Relaxed structures from a DFT study of a C dangling bond (backed by three Si) near the interface of SiO2 on the polar faces of 4H-SiC

They can include metastable forms and reference structures, such as a clean host or a free molecule. Learned potentials proposed many of the starting structures, and made any amorphous part.

A reaction's end (C91H10O64Si120), relaxed in r2SCAN:
285
Lattice="11.0972 0 0 -0.4268 11.089 0 -0.8096 0.6209 25.9901" pbc="T T T"
C 4.06 4.645 0.467
C 4.929 1.624 0.614
C 3.154 7.612 0.634
C 6.151 6.859 0.704
C 8.257 9.019 0.711
C 10.841 0.091 0.767
C 7.94 1.036 0.755
C 1.832 2.326 0.8
C 9.999 3.028 0.77
C 7.017 3.88 0.785
C 0.952 5.292 0.75
C 9.166 6.052 0.81
C 0.168 8.276 0.805
C 5.289 9.805 0.776
C 2.3 10.557 0.751
Si 3.618 2.885 1.185
Si 2.746 5.843 1.171
Si 5.726 5.125 1.287
Si 4.864 8.076 1.331
Si 1.881 8.809 1.339
Si 7.016 10.313 1.274
Si 4.018 11.036 1.346
Si 6.58 2.168 1.356
Si 0.568 3.57 1.41
Si 8.724 4.3 1.386
Si -0.244 6.578 1.441
Si 7.842 7.313 1.357
Si 9.964 9.486 1.381
Si 1.437 0.606 1.452
Si 9.624 1.346 1.493
C 3.591 2.884 3.135
C 2.737 5.829 3.126
C 6.572 2.142 3.24
C 5.71 5.101 3.191
C 7.861 7.307 3.238
C 4.863 8.062 3.216
C 1.889 8.793 3.232
C 7.018 10.302 3.195
C 4.02 11.027 3.232
C 1.449 0.635 3.307
C 9.588 1.375 3.332
C 0.598 3.596 3.279
C 8.721 4.342 3.262
C -0.241 6.56 3.293
C 9.984 9.506 3.266
Si 5.286 3.377 3.834
Si 2.325 4.114 3.819
Si 4.434 6.331 3.823
Si 6.577 8.561 3.838
Si 6.154 0.418 3.861
Si 3.171 1.164 3.857
Si 0.192 1.879 3.935
Si 8.282 2.62 3.89
Si 10.426 4.834 3.901
Si 7.422 5.581 3.853
Si 1.482 7.059 3.851
Si 9.564 7.792 3.896
Si 3.592 9.297 3.863
Si 0.601 9.999 3.904
Si 8.711 10.738 3.902
C 5.296 3.372 5.739
C 2.332 4.114 5.733
C 7.429 5.585 5.747
C 4.441 6.335 5.729
C 1.481 7.062 5.749
C 6.578 8.556 5.739
C 6.157 0.407 5.755
C 3.174 1.164 5.762
C 0.187 1.887 5.805
C 8.284 2.622 5.772
C 10.429 4.841 5.777
C 9.571 7.797 5.777
C 3.595 9.295 5.76
C 0.608 10.012 5.792
C 8.713 10.745 5.784
Si 1.471 0.657 6.41
Si 9.565 1.386 6.394
Si 6.572 2.129 6.378
Si 3.601 2.884 6.39
Si 0.628 3.62 6.387
Si 8.714 4.352 6.378
Si 5.716 5.102 6.362
Si 2.752 5.834 6.384
Si -0.228 6.569 6.378
Si 7.852 7.317 6.368
Si 4.873 8.059 6.373
Si 1.897 8.786 6.398
Si 9.997 9.52 6.41
Si 7.003 10.269 6.4
Si 4.026 11.017 6.394
C 5.718 5.106 8.247
C 7.853 7.326 8.244
C 1.472 0.664 8.299
C 9.568 1.386 8.266
C 6.572 2.122 8.263
C 3.605 2.88 8.289
C 0.637 3.623 8.265
C 8.722 4.352 8.255
C 2.751 5.836 8.283
C -0.22 6.577 8.254
C 4.878 8.059 8.27
C 1.9 8.79 8.287
C 10.002 9.529 8.293
C 7.006 10.274 8.292
C 4.026 11.015 8.291
Si 6.985 3.853 8.844
Si 9.154 6.11 8.836
Si 7.866 0.913 8.923
Si 4.875 1.647 8.944
Si 1.902 2.396 8.931
Si 10.031 3.102 8.858
Si 4.026 4.603 8.922
Si 1.046 5.342 8.918
Si 6.156 6.826 8.895
Si 3.182 7.561 8.923
Si 0.191 8.296 8.912
Si 8.288 9.041 8.913
Si 5.301 9.779 8.928
Si 2.325 10.517 8.924
Si -0.672 11.261 8.918
C 10.046 3.093 10.72
C 6.981 3.846 10.696
C 9.157 6.118 10.685
C 7.874 0.92 10.834
C 1.903 2.406 10.838
C 4.034 4.607 10.83
C 1.047 5.341 10.828
C 6.161 6.827 10.794
C 3.189 7.566 10.829
C 0.19 8.293 10.802
C 8.291 9.043 10.808
C 5.305 9.782 10.833
C 2.324 10.522 10.813
C -0.672 11.272 10.81
C 4.877 1.648 10.873
Si 8.728 4.353 11.115
Si 1.469 0.673 11.422
Si 5.767 5.09 11.4
Si -0.262 6.559 11.411
Si 7.877 7.297 11.403
Si 1.894 8.797 11.432
Si 10.01 9.541 11.411
Si 9.583 1.424 11.464
Si 6.602 2.162 11.461
Si 3.599 2.898 11.506
Si 0.6 3.619 11.466
Si 2.762 5.843 11.461
Si 4.898 8.059 11.474
Si 7.016 10.277 11.452
Si 4.019 10.996 11.49
C 8.738 4.338 12.839
C 1.477 0.676 13.28
C 5.814 5.08 13.28
C -0.287 6.534 13.314
C 7.899 7.271 13.301
C 1.878 8.796 13.309
C 10.016 9.558 13.281
C 7.021 10.28 13.34
C 9.585 1.454 13.443
C 6.619 2.177 13.394
C 0.565 3.625 13.419
C 2.785 5.861 13.364
C 4.919 8.056 13.417
C 4.021 10.981 13.413
C 3.584 2.919 13.467
Si 7.635 5.438 13.814
Si 8.355 2.879 13.897
Si 10.195 4.792 13.867
Si 4.555 6.3 13.933
Si 1.421 7.071 13.909
Si 9.595 7.815 13.867
Si 0.618 10.045 13.904
Si 8.729 10.78 13.943
Si 6.172 0.429 13.977
Si 3.164 1.147 13.975
Si 0.228 1.874 14.007
Si 5.347 3.413 13.975
Si 2.253 4.195 14.038
Si 6.662 8.528 13.981
Si 3.558 9.219 14.046
C 8.718 4.407 15.164
H 1.263 7.143 15.357
O 9.537 7.953 15.499
O 6.079 0.439 15.594
O 2.965 1.029 15.608
O 5.51 3.628 15.608
O 4.799 6.171 15.563
O 6.99 8.573 15.615
O 0.675 10.215 15.552
O 8.735 10.53 15.576
O 0.438 1.663 15.669
O 2.019 4.487 15.651
O 3.335 8.955 15.666
Si 8.489 9.021 16.148
Si 1.54 0.547 16.241
H 8.698 4.448 16.25
Si 5.199 4.924 16.533
H 10.426 1.764 17.093
Si 2.413 5.148 17.081
O 2.454 6.764 17.101
Si 3.096 8.258 17.127
Si 6.253 0.757 17.154
O 7.477 1.797 17.325
O 3.891 4.593 17.426
O 4.915 1.466 17.749
O 6.299 5.291 17.653
O 8.766 8.989 17.715
O 4.561 8.192 17.796
O 1.237 11.508 17.842
O 6.107 10.417 17.879
O 10.044 1.546 17.956
O 2.114 9.116 18.089
O 1.482 4.565 18.266
Si 8.639 2.179 18.385
O 8.767 3.804 18.5
Si 5.597 9.079 18.648
O 8.981 6.517 18.7
Si 8.409 8.017 18.952
Si 1.503 10.338 18.962
Si 4.589 2.23 19.144
O 6.796 8.075 19.056
O 3.024 2.614 19.253
Si 5.923 5.054 19.255
O 5.52 3.5 19.413
Si 8.748 5.103 19.471
Si 1.911 3.72 19.591
H 4.882 5.955 19.735
O 0.096 10.02 19.679
O 8.2 1.502 19.789
O 4.872 9.57 19.992
O 7.275 5.239 20.131
O 0.579 3.01 20.175
O 2.533 10.691 20.185
O 4.996 1.184 20.298
O 9.053 8.628 20.288
O 9.865 4.908 20.618
O 2.476 4.744 20.744
Si 4.088 10.787 20.686
Si -0.989 9.72 20.839
Si 8.723 1.22 21.288
Si -0.444 3.649 21.268
O 9.298 11.034 21.32
O 9.593 2.531 21.716
O 1.042 6.766 21.691
Si 1.745 5.351 22.057
O -0.251 9.044 22.114
O 7.398 0.969 22.205
O 4.565 10.697 22.236
O 0.53 4.285 22.434
Si 0.181 7.639 22.753
Si 5.674 11.566 23.063
O 9.962 6.771 23.191
O 2.76 5.674 23.282
O 5.29 1.653 23.785
O 1.14 7.855 24.049
O 8.856 4.426 24.088
O 9.553 1.902 24.221
O 4.028 3.705 24.187
O 2.712 1.493 24.282
O 5.171 5.976 24.32
O 3.922 8.134 24.289
O 6.659 8.272 24.272
O 6.197 10.703 24.316
O -0.012 11.197 24.285
O 2.351 10.076 24.352
O 8.74 10.295 24.357
H 1.792 4.133 24.5
Si 3.726 5.224 24.529
Si 9.551 5.872 24.465
Si 4.105 2.201 24.71
H 1.273 4.6 24.747
H 0.935 3.086 24.764
Si 5.333 7.511 24.83
Si 2.423 8.528 24.774
Si 7.316 9.675 24.845
Si 1.477 11.317 24.887
Si 9.632 11.594 24.873
Si 8.764 3.078 25.029
O -0.141 5.709 25.305
O 8.487 6.733 25.342
O 7.368 2.177 25.359
O 0.602 2.515 25.469
H 6.242 4.481 25.682
H -0.67 8.853 25.7
H 4.452 10.434 25.672

A reaction's end (C91H10O64Si120), relaxed in HSE06:
285
Lattice="11.0972 0 0 -0.4268 11.089 0 -0.8096 0.6209 25.9901" pbc="T T T"
C 4.053 4.599 0.507
C 4.954 1.611 0.674
C 0.971 5.262 0.748
C 6.16 6.827 0.719
C 3.169 7.575 0.664
C 8.279 9.003 0.714
C 10.867 0.085 0.788
C 7.972 1.02 0.77
C 10.029 3.018 0.814
C 7.04 3.86 0.802
C 9.19 6.04 0.819
C 0.191 8.258 0.829
C 5.315 9.783 0.791
C 2.333 10.52 0.794
C 1.899 2.334 0.881
Si 2.752 5.806 1.2
Si 3.632 2.866 1.268
Si 5.734 5.094 1.303
Si 4.881 8.051 1.347
Si 7.042 10.298 1.291
Si 1.473 0.624 1.429
Si 6.609 2.151 1.39
Si 0.62 3.54 1.43
Si 8.748 4.29 1.407
Si 7.858 7.292 1.363
Si 1.903 8.78 1.375
Si 9.989 9.471 1.394
Si 4.051 11.014 1.381
Si 9.647 1.334 1.524
Si -0.22 6.551 1.458
C 2.754 5.809 3.147
C 3.638 2.873 3.196
C 5.73 5.084 3.207
C 7.88 7.294 3.245
C 4.883 8.045 3.23
C 7.04 10.286 3.207
C 1.476 0.626 3.302
C 6.603 2.128 3.267
C 0.621 3.586 3.302
C 8.743 4.332 3.279
C -0.218 6.544 3.309
C 1.911 8.774 3.257
C 10.005 9.494 3.276
C 4.045 11.009 3.259
C 9.613 1.361 3.357
Si 2.349 4.095 3.845
Si 4.453 6.314 3.836
Si 6.596 8.546 3.846
Si 6.179 0.404 3.879
Si 3.194 1.152 3.877
Si 0.22 1.866 3.945
Si 8.308 2.608 3.908
Si 5.318 3.364 3.868
Si 10.449 4.819 3.915
Si 7.441 5.569 3.863
Si 1.502 7.041 3.869
Si 9.585 7.778 3.901
Si 3.613 9.28 3.88
Si 0.623 9.993 3.906
Si 8.732 10.724 3.915
C 4.458 6.322 5.738
C 6.594 8.545 5.744
C 6.176 0.395 5.768
C 3.191 1.151 5.776
C 0.207 1.874 5.815
C 8.304 2.611 5.786
C 5.32 3.361 5.763
C 2.35 4.103 5.752
C 10.446 4.829 5.789
C 7.445 5.575 5.755
C 1.498 7.05 5.761
C 9.588 7.786 5.782
C 3.612 9.283 5.772
C 0.625 10.003 5.795
C 8.729 10.732 5.793
Si 1.488 0.645 6.416
Si 9.584 1.374 6.397
Si 6.592 2.118 6.389
Si 3.619 2.872 6.4
Si 0.645 3.608 6.393
Si 8.731 4.342 6.384
Si 5.734 5.093 6.371
Si 2.768 5.822 6.394
Si -0.212 6.559 6.382
Si 7.868 7.307 6.37
Si 4.889 8.046 6.379
Si 1.912 8.775 6.401
Si 10.014 9.509 6.412
Si 7.02 10.257 6.406
Si 4.043 11.005 6.402
C 7.864 7.319 8.244
C 1.483 0.655 8.303
C 9.58 1.376 8.267
C 6.585 2.111 8.269
C 3.618 2.87 8.295
C 0.649 3.614 8.268
C 8.733 4.344 8.259
C 5.73 5.099 8.252
C 2.763 5.828 8.289
C -0.209 6.569 8.256
C 4.89 8.05 8.272
C 1.911 8.782 8.289
C 10.014 9.52 8.293
C 7.018 10.265 8.295
C 4.038 11.006 8.295
Si 6.994 3.844 8.841
Si 9.165 6.103 8.831
Si 7.877 0.904 8.922
Si 4.886 1.638 8.947
Si 1.913 2.387 8.932
Si 10.043 3.092 8.854
Si 4.037 4.595 8.923
Si 1.055 5.333 8.917
Si 6.168 6.819 8.895
Si 3.193 7.553 8.922
Si 0.202 8.287 8.909
Si 8.299 9.032 8.91
Si 5.312 9.77 8.927
Si 2.335 10.509 8.923
Si -0.661 11.252 8.915
C 10.054 3.086 10.711
C 6.984 3.839 10.689
C 9.163 6.114 10.678
C 7.88 0.915 10.829
C 1.909 2.401 10.834
C 4.04 4.6 10.826
C 1.052 5.335 10.823
C 6.168 6.823 10.79
C 3.195 7.561 10.824
C 0.196 8.286 10.797
C 8.297 9.037 10.803
C 5.31 9.777 10.828
C 2.329 10.516 10.808
C -0.667 11.266 10.804
C 4.882 1.642 10.872
Si 8.733 4.347 11.092
Si 1.473 0.667 11.411
Si 5.773 5.085 11.389
Si 2.765 5.837 11.449
Si -0.258 6.554 11.402
Si 7.883 7.292 11.393
Si 1.899 8.792 11.423
Si 10.015 9.534 11.399
Si 7.02 10.273 11.44
Si 9.589 1.419 11.454
Si 6.607 2.157 11.453
Si 3.602 2.893 11.501
Si 0.604 3.613 11.457
Si 4.902 8.055 11.465
Si 4.022 10.99 11.481
C 8.739 4.335 12.814
C 1.476 0.673 13.267
C 5.817 5.079 13.267
C 2.783 5.857 13.347
C -0.288 6.529 13.304
C 7.9 7.265 13.289
C 1.878 8.793 13.297
C 10.016 9.554 13.267
C 7.018 10.278 13.325
C 9.584 1.452 13.423
C 6.62 2.175 13.384
C 0.563 3.622 13.405
C 4.918 8.055 13.403
C 4.017 10.977 13.4
C 3.582 2.917 13.461
Si 10.193 4.788 13.843
Si 7.638 5.432 13.791
Si 8.356 2.878 13.871
Si 4.551 6.298 13.908
Si 1.421 7.067 13.892
Si 9.593 7.813 13.855
Si 0.616 10.042 13.887
Si 8.728 10.778 13.918
Si 6.166 0.426 13.961
Si 3.16 1.143 13.963
Si 0.224 1.87 13.988
Si 5.348 3.413 13.958
Si 2.246 4.196 14.025
Si 6.663 8.526 13.96
Si 3.556 9.216 14.033
C 8.72 4.402 15.129
H 1.267 7.139 15.339
O 4.773 6.171 15.536
O 9.531 7.959 15.486
O 0.666 10.213 15.532
O 8.732 10.534 15.547
O 6.043 0.436 15.576
O 2.949 1.024 15.593
O 0.426 1.659 15.649
O 5.507 3.638 15.588
O 1.987 4.504 15.635
O 6.988 8.577 15.59
O 3.331 8.958 15.655
Si 8.481 9.03 16.119
Si 1.523 0.544 16.218
H 8.703 4.443 16.212
Si 5.168 4.927 16.501
Si 6.198 0.771 17.131
H 10.404 1.821 17.058
Si 2.392 5.166 17.06
O 2.44 6.779 17.081
Si 3.077 8.272 17.115
O 7.448 1.774 17.287
O 3.862 4.588 17.389
O 6.24 5.32 17.635
O 4.88 1.518 17.718
O 8.729 9.031 17.69
O 4.527 8.21 17.811
O 1.21 11.504 17.822
O 10.022 1.638 17.926
O 6.023 10.446 17.882
O 2.091 9.124 18.076
Si 8.589 2.208 18.337
O 1.479 4.617 18.272
O 8.631 3.837 18.408
O 8.892 6.555 18.61
Si 5.55 9.109 18.661
Si 8.372 8.058 18.921
Si 1.485 10.345 18.949
Si 4.547 2.259 19.121
O 6.767 8.136 19.066
Si 5.833 5.091 19.226
O 2.985 2.643 19.258
O 5.46 3.535 19.406
Si 8.626 5.143 19.361
Si 1.887 3.763 19.594
H 4.781 5.984 19.697
O 0.093 10.022 19.687
O 8.188 1.54 19.755
O 4.84 9.587 20.017
O 0.539 3.057 20.141
O 7.189 5.301 20.082
O 2.513 10.716 20.167
O 4.969 1.205 20.256
O 9.055 8.629 20.256
O 9.754 4.926 20.476
Si 4.061 10.821 20.681
O 2.44 4.754 20.783
Si 10.091 9.724 20.83
Si -0.55 3.707 21.149
Si 8.705 1.238 21.249
O 9.277 11.049 21.277
O 9.564 2.557 21.685
O 1.098 6.861 21.713
Si 1.691 5.396 22.069
O -0.3 9.059 22.131
O 7.397 0.984 22.182
O 4.535 10.774 22.23
O 0.339 4.47 22.285
Si 0.172 7.666 22.777
Si 5.689 11.575 23.062
O 9.977 6.765 23.212
O 2.592 5.559 23.403
H 1.594 2.464 23.641
H 0.566 3.612 23.607
O 5.374 1.655 23.862
O 8.864 4.43 24.138
O 1.101 7.842 24.095
O 1.212 3.17 24.161
O 4.041 3.654 24.217
O 9.689 1.965 24.308
O 5.085 5.932 24.341
O 3.913 8.096 24.302
O 6.657 8.226 24.31
O 6.222 10.647 24.259
O 2.847 1.349 24.352
O 2.334 9.99 24.354
O 8.757 10.316 24.379
O 0.041 11.288 24.364
Si 9.597 5.863 24.497
Si 3.65 5.144 24.581
Si 4.168 2.176 24.78
Si 5.316 7.46 24.845
Si 2.418 8.46 24.807
Si 7.33 9.645 24.847
Si 1.539 11.232 24.949
Si 9.651 11.599 24.915
Si 8.801 3.088 25.083
O -0.103 5.649 25.325
O 7.448 2.129 25.395
O 8.55 6.742 25.373
H 6.256 4.461 25.699
H -0.635 8.833 25.726
H 4.474 10.414 25.688
H 1.014 2.963 25.769

A reaction's end (C91H10O64Si120), relaxed in HSE06:
285
Lattice="11.0972 0 0 -0.4268 11.089 0 -0.8096 0.6209 25.9901" pbc="T T T"
C 4.054 4.642 0.479
C 4.93 1.623 0.63
C 3.148 7.61 0.65
C 6.146 6.858 0.721
C 8.253 9.023 0.726
C 10.841 0.093 0.79
C 7.942 1.041 0.766
C 1.834 2.324 0.816
C 9.999 3.028 0.794
C 7.015 3.88 0.8
C 0.947 5.29 0.76
C 9.166 6.053 0.815
C 0.165 8.277 0.824
C 5.289 9.806 0.79
C 2.299 10.558 0.771
Si 3.618 2.884 1.201
Si 2.74 5.84 1.187
Si 5.721 5.124 1.3
Si 4.86 8.076 1.345
Si 7.015 10.318 1.29
Si 6.579 2.167 1.374
Si 0.569 3.569 1.429
Si 8.722 4.302 1.402
Si 7.84 7.313 1.367
Si 1.879 8.81 1.356
Si 9.961 9.487 1.397
Si 4.018 11.036 1.361
Si 1.436 0.607 1.472
Si 9.623 1.346 1.515
Si -0.247 6.577 1.457
C 3.592 2.883 3.147
C 2.735 5.827 3.136
C 5.707 5.1 3.201
C 7.859 7.306 3.247
C 4.861 8.062 3.227
C 1.888 8.792 3.246
C 7.017 10.302 3.207
C 4.019 11.027 3.245
C 1.449 0.633 3.324
C 9.587 1.374 3.349
C 6.571 2.141 3.254
C 0.599 3.595 3.294
C 8.72 4.342 3.274
C -0.242 6.559 3.307
C 9.982 9.505 3.279
Si 5.285 3.377 3.844
Si 2.326 4.112 3.829
Si 4.432 6.331 3.831
Si 6.575 8.561 3.845
Si 6.153 0.417 3.872
Si 3.171 1.164 3.868
Si 0.191 1.877 3.947
Si 8.28 2.62 3.9
Si 10.425 4.833 3.911
Si 7.419 5.58 3.861
Si 1.482 7.058 3.86
Si 9.562 7.791 3.904
Si 3.591 9.297 3.872
Si 0.599 9.997 3.914
Si 8.71 10.736 3.913
C 5.295 3.37 5.745
C 2.332 4.113 5.739
C 4.44 6.334 5.733
C 6.577 8.555 5.742
C 6.156 0.405 5.761
C 3.174 1.163 5.768
C 0.187 1.885 5.814
C 8.283 2.621 5.779
C 10.428 4.839 5.784
C 7.427 5.584 5.751
C 1.481 7.06 5.754
C 9.57 7.795 5.783
C 3.594 9.295 5.766
C 0.607 10.01 5.799
C 8.711 10.743 5.791
Si 1.47 0.655 6.413
Si 9.564 1.384 6.396
Si 6.57 2.127 6.381
Si 3.6 2.882 6.394
Si 0.628 3.618 6.389
Si 8.713 4.35 6.38
Si 5.715 5.101 6.363
Si 2.751 5.832 6.387
Si -0.228 6.568 6.379
Si 7.85 7.316 6.369
Si 4.872 8.057 6.375
Si 1.897 8.784 6.401
Si 9.995 9.518 6.414
Si 7.002 10.267 6.403
Si 4.025 11.016 6.398
C 5.717 5.104 8.245
C 7.852 7.325 8.242
C 1.472 0.662 8.3
C 9.567 1.383 8.265
C 6.571 2.119 8.262
C 3.605 2.878 8.29
C 0.637 3.621 8.264
C 8.722 4.35 8.255
C 2.751 5.834 8.283
C -0.22 6.575 8.252
C 4.878 8.057 8.268
C 1.9 8.788 8.287
C 10.001 9.527 8.293
C 7.005 10.272 8.292
C 4.026 11.013 8.291
Si 6.983 3.85 8.838
Si 9.154 6.109 8.828
Si 7.865 0.911 8.92
Si 4.875 1.644 8.943
Si 1.902 2.394 8.929
Si 10.032 3.098 8.853
Si 4.026 4.601 8.92
Si 1.045 5.339 8.915
Si 6.155 6.824 8.891
Si 3.182 7.558 8.92
Si 0.191 8.293 8.908
Si 8.287 9.038 8.909
Si 5.3 9.777 8.926
Si 2.325 10.515 8.922
Si -0.672 11.259 8.914
C 10.048 3.088 10.71
C 6.978 3.842 10.686
C 9.158 6.116 10.674
C 7.873 0.918 10.827
C 1.904 2.404 10.832
C 4.034 4.603 10.822
C 1.048 5.337 10.821
C 6.161 6.825 10.785
C 3.19 7.563 10.822
C 0.19 8.29 10.795
C 8.29 9.04 10.801
C 5.305 9.779 10.827
C 2.324 10.519 10.808
C -0.673 11.269 10.803
C 4.876 1.645 10.868
Si 8.728 4.349 11.091
Si 1.468 0.67 11.411
Si 5.767 5.088 11.387
Si -0.262 6.556 11.399
Si 7.877 7.294 11.39
Si 1.894 8.794 11.422
Si 10.01 9.537 11.398
Si 7.016 10.275 11.441
Si 9.583 1.421 11.456
Si 6.601 2.16 11.452
Si 3.598 2.895 11.499
Si 0.599 3.616 11.457
Si 2.762 5.84 11.45
Si 4.898 8.056 11.465
Si 4.019 10.994 11.484
C 8.738 4.334 12.814
C 1.476 0.673 13.266
C 5.817 5.077 13.264
C 2.786 5.857 13.348
C -0.286 6.527 13.297
C 7.899 7.264 13.283
C 1.878 8.792 13.295
C 10.016 9.553 13.265
C 7.02 10.276 13.327
C 9.583 1.45 13.429
C 6.62 2.175 13.38
C 0.563 3.621 13.406
C 4.919 8.053 13.404
C 4.022 10.978 13.406
C 3.583 2.917 13.456
Si 10.193 4.787 13.842
Si 7.638 5.431 13.79
Si 9.595 7.81 13.846
Si 8.355 2.878 13.872
Si 4.557 6.296 13.915
Si 1.421 7.066 13.892
Si 0.618 10.042 13.886
Si 8.729 10.772 13.926
Si 6.173 0.428 13.966
Si 3.161 1.144 13.962
Si 0.226 1.869 13.993
Si 5.348 3.413 13.958
Si 2.251 4.193 14.023
Si 6.665 8.524 13.96
Si 3.557 9.214 14.034
C 8.719 4.402 15.13
H 1.264 7.134 15.339
O 4.802 6.167 15.543
O 9.539 7.942 15.476
O 0.672 10.211 15.53
O 6.089 0.449 15.583
O 2.955 1.025 15.592
O 5.512 3.632 15.588
O 2.013 4.492 15.633
O 6.995 8.563 15.59
O 8.738 10.514 15.555
O 0.433 1.654 15.652
O 3.333 8.949 15.653
Si 8.491 9.006 16.123
Si 1.533 0.539 16.221
H 8.702 4.443 16.214
Si 5.196 4.922 16.513
Si 6.249 0.76 17.145
H 10.421 1.776 17.077
Si 2.412 5.152 17.06
O 2.453 6.765 17.077
Si 3.089 8.259 17.114
O 7.479 1.784 17.333
O 3.887 4.594 17.399
O 6.288 5.285 17.639
O 4.916 1.478 17.732
O 8.76 8.966 17.688
O 4.545 8.205 17.798
O 1.23 11.49 17.821
O 10.047 1.567 17.942
O 6.086 10.419 17.868
O 2.097 9.104 18.073
O 1.489 4.579 18.252
Si 8.641 2.183 18.383
O 8.754 3.807 18.488
Si 5.59 9.085 18.645
O 8.972 6.512 18.707
Si 8.403 8.013 18.937
Si 1.499 10.328 18.948
O 6.791 8.083 19.043
Si 4.578 2.235 19.126
O 3.016 2.622 19.236
Si 5.909 5.053 19.239
O 5.502 3.504 19.404
Si 8.732 5.096 19.469
Si 1.911 3.734 19.577
H 4.87 5.959 19.716
O 0.102 10.019 19.684
O 8.223 1.512 19.792
O 4.883 9.575 19.997
O 7.257 5.234 20.118
O 0.579 3.027 20.156
O 2.539 10.68 20.161
O 4.981 1.187 20.275
O 9.051 8.633 20.264
O 9.838 4.884 20.622
O 2.477 4.751 20.733
Si 4.087 10.791 20.674
Si -0.991 9.71 20.833
Si 8.734 1.214 21.29
Si -0.441 3.642 21.261
O 9.292 11.017 21.317
O 9.623 2.507 21.726
O 1.046 6.76 21.702
Si 1.752 5.345 22.053
O -0.265 9.021 22.107
O 7.402 0.975 22.2
O 4.563 10.722 22.223
O 0.539 4.278 22.417
Si 0.183 7.629 22.762
Si 5.678 11.574 23.058
O 9.973 6.757 23.214
O 2.764 5.654 23.281
O 5.299 1.654 23.799
O 8.853 4.426 24.122
O 1.143 7.856 24.052
O 4.029 3.7 24.208
O 2.724 1.483 24.297
O 9.557 1.909 24.253
O 5.161 5.978 24.339
O 3.915 8.134 24.309
O 6.654 8.272 24.302
O 6.197 10.698 24.302
O -0.014 11.202 24.309
O 2.34 10.074 24.376
O 8.737 10.305 24.388
H 1.777 4.131 24.472
Si 3.721 5.218 24.54
Si 9.554 5.868 24.489
Si 4.111 2.196 24.724
H 0.927 3.085 24.793
H 1.271 4.591 24.762
Si 5.324 7.511 24.849
Si 2.418 8.528 24.79
Si 7.31 9.681 24.86
Si 1.475 11.322 24.908
Si 9.633 11.599 24.901
Si 8.763 3.077 25.058
O -0.143 5.703 25.335
O 7.373 2.175 25.393
O 8.496 6.731 25.365
O 0.631 2.502 25.499
H 6.238 4.481 25.698
H -0.671 8.857 25.72
H 4.454 10.435 25.687
